Relaxed surfaces of Ca3As2S6 (P-1)

Miller indices refer to the conventional cell with roughly a = 6.8 Å, b = 6.8 Å, c = 7.1 Å, alpha = 99.3°, beta = 99.3°, gamma = 120.0°. A slab's termination, or an adsorbate's site, needn't be the most stable one. Unless it was free, the lattice is the bulk crystal's, which may come from another functional.

A (1-10) slab (8 As, 12 Ca and 24 S atoms), relaxed in r2SCAN+rVV10 with the first 18 atoms held:
44
Lattice="6.7964 0 0 -2.302 12.8996 0 0 0 26.9192" pbc="T T F"
S 2.347 1.734 11.447
S 4.594 8.184 11.447
Ca 0.024 0.012 11.527
As 4.054 3.381 11.454
Ca 2.271 6.462 11.527
As -0.495 9.831 11.454
S 3.401 4.692 13.313
S -1.148 11.142 13.313
Ca 1.131 3.164 13.46
Ca 3.378 9.613 13.46
S 5.657 1.635 13.606
S 1.108 8.085 13.606
Ca 2.238 6.315 15.392
Ca 4.485 12.765 15.392
As 5.004 2.946 15.465
S -0.085 4.593 15.472
As 0.455 9.395 15.465
S 2.162 11.042 15.472
S 2.405 11.358 7.477
Ca -2.033 12.499 7.644
S 0.241 5.06 7.682
S 5.841 1.327 9.203
As 1.774 12.702 9.238
As -0.521 6.23 9.345
Ca 3.23 9.491 9.427
Ca 1.086 3.366 9.553
S 1.017 7.987 9.627
S -1.207 11.077 9.624
S 3.446 4.653 9.745
S 2.168 11.465 11.073
S -0.054 4.996 11.328
S 4.562 7.781 15.592
S 2.341 1.312 15.846
S 1.063 8.124 17.174
S 5.716 1.7 17.295
S 3.492 4.79 17.292
Ca 3.423 9.411 17.366
Ca 1.279 3.286 17.492
As 5.03 6.546 17.574
As 2.735 0.074 17.681
S -1.333 11.45 17.716
S 4.268 7.717 19.237
Ca 6.542 0.277 19.276
S 2.104 1.419 19.442

A (1-10) slab (12 As, 18 Ca and 36 S atoms), relaxed in r2SCAN+rVV10 with the first 28 atoms held:
66
Lattice="6.7964 0 0 -2.302 12.8996 0 0 0 32.8688" pbc="T T F"
S 3.401 4.692 13.313
S -1.148 11.142 13.313
Ca 1.131 3.164 13.46
Ca 3.378 9.613 13.46
S 5.657 1.635 13.606
S 1.108 8.085 13.606
Ca 2.238 6.315 15.392
Ca 4.485 12.765 15.392
As 5.004 2.946 15.465
S -0.085 4.593 15.472
As 0.455 9.395 15.465
S 2.162 11.042 15.472
S 2.282 1.444 15.622
S 4.529 7.894 15.622
S 5.66 1.597 17.247
S 1.111 8.046 17.247
As 2.938 0.095 17.404
S 3.477 4.898 17.397
As 5.185 6.545 17.404
S -1.072 11.348 17.397
Ca 1.155 3.175 17.477
Ca 3.402 9.625 17.477
S 2.285 1.406 19.262
S 4.532 7.856 19.262
Ca 2.262 6.327 19.409
Ca 4.509 12.777 19.409
S -0.008 4.798 19.556
S 2.239 11.248 19.556
S 2.48 11.359 7.457
S 0.197 5.165 7.64
Ca -1.911 12.432 7.678
S 5.924 1.306 9.166
As 1.836 12.709 9.21
As -0.559 6.29 9.329
Ca 3.251 9.542 9.426
Ca 1.038 3.433 9.481
S 3.43 4.7 9.708
S 1.01 8.036 9.66
S -1.122 11.003 9.663
S 2.225 11.514 11.068
S 2.291 1.814 11.348
S -0.08 5.051 11.286
As 4.021 3.435 11.442
Ca 0.138 0.037 11.509
Ca 2.283 6.453 11.487
S 4.57 8.226 11.458
As -0.449 9.653 11.482
Ca 1.007 3.004 21.36
As -0.707 6.287 21.387
S 1.07 7.714 21.411
Ca 3.357 9.487 21.381
As 1.619 12.506 21.427
S 5.65 1.227 21.521
S -1.077 10.889 21.583
S 3.415 4.426 21.801
S -0.034 4.937 23.205
S 4.63 7.904 23.209
S 2.21 11.241 23.16
Ca 2.389 6.398 23.443
Ca -2.194 12.507 23.388
As -0.598 9.65 23.539
S 2.018 1.735 23.703
As 3.804 3.231 23.658
Ca 0.754 3.508 25.19
S -1.354 10.776 25.229
S 3.16 4.581 25.412
